Crystal record: Ag3I2Br (P-6m2)

This crystal was built from Tl3Cl2Br (P-6m2; itself a randomly generated crystal) by replacing Cl by I, then replacing Tl by Ag.

The geometry is from PBE (Quantum ESPRESSO, 50 Ry cutoff) under symmetry constraints. Single-point runs followed with the hybrid HSE06 (PySCF). Values from the machine-learned potential PET-OMAD-S follow a separate relaxation.

Computing times, on virtual CPUs of a shared server
Method | k-points | One run
PBE (Quantum ESPRESSO) | 7×7×2 | 1.9 min on 2 CPUs
HSE06 (PySCF) | 4×4×1 | not given
PET-OMAD-S | n/a | under 1 s on 1 CPU
One run is the wall time to compute the 6-atom cell from scratch, at fixed geometry with those k-points, plus any analysis of its bands, orbitals and charges, which differs between methods.

A machine-learned potential finds that this structure, once disturbed, distorts and gains at least 66 meV per atom. The HSE06 k-mesh misses a band edge, which was reached by a step of 0.32 eV along the PBE bands. Spin-orbit coupling is left out of the properties listed below, though the crystal holds I. The formation energy's elemental references include the Br2 molecule and the I2 molecule.

The crystal is hexagonal (P-6m2). Its primitive cell in fractional coordinates:
a, b, c = 4.303, 4.303, 10.616 Å; α, β, γ = 90°, 90°, 120°
I 0.3333 0.6667 0.3174
I 0.3333 0.6667 0.6826
Br 0 0 0
Ag 0.6667 0.3333 0.8482
Ag 0.6667 0.3333 0.5
Ag 0.6667 0.3333 0.1518

Band gap (eV): PBE gives 0.62, HSE06 gives 1.38
Formation energy (eV/atom): PBE gives −0.275, PET-OMAD-S gives −0.251
Volume per atom (Å³): PBE gives 28.38, PET-OMAD-S gives 26.14
Highest TO phonon at Γ (cm⁻¹): PBE gives 105, PET-OMAD-S gives 114

In PBE the gap is indirect; the valence edge is mainly I p and Ag d; the conduction edge is mainly Ag s.

At 0 K, PBE finds it unstable, with imaginary vibration at the zone centre (down to 31i cm⁻¹).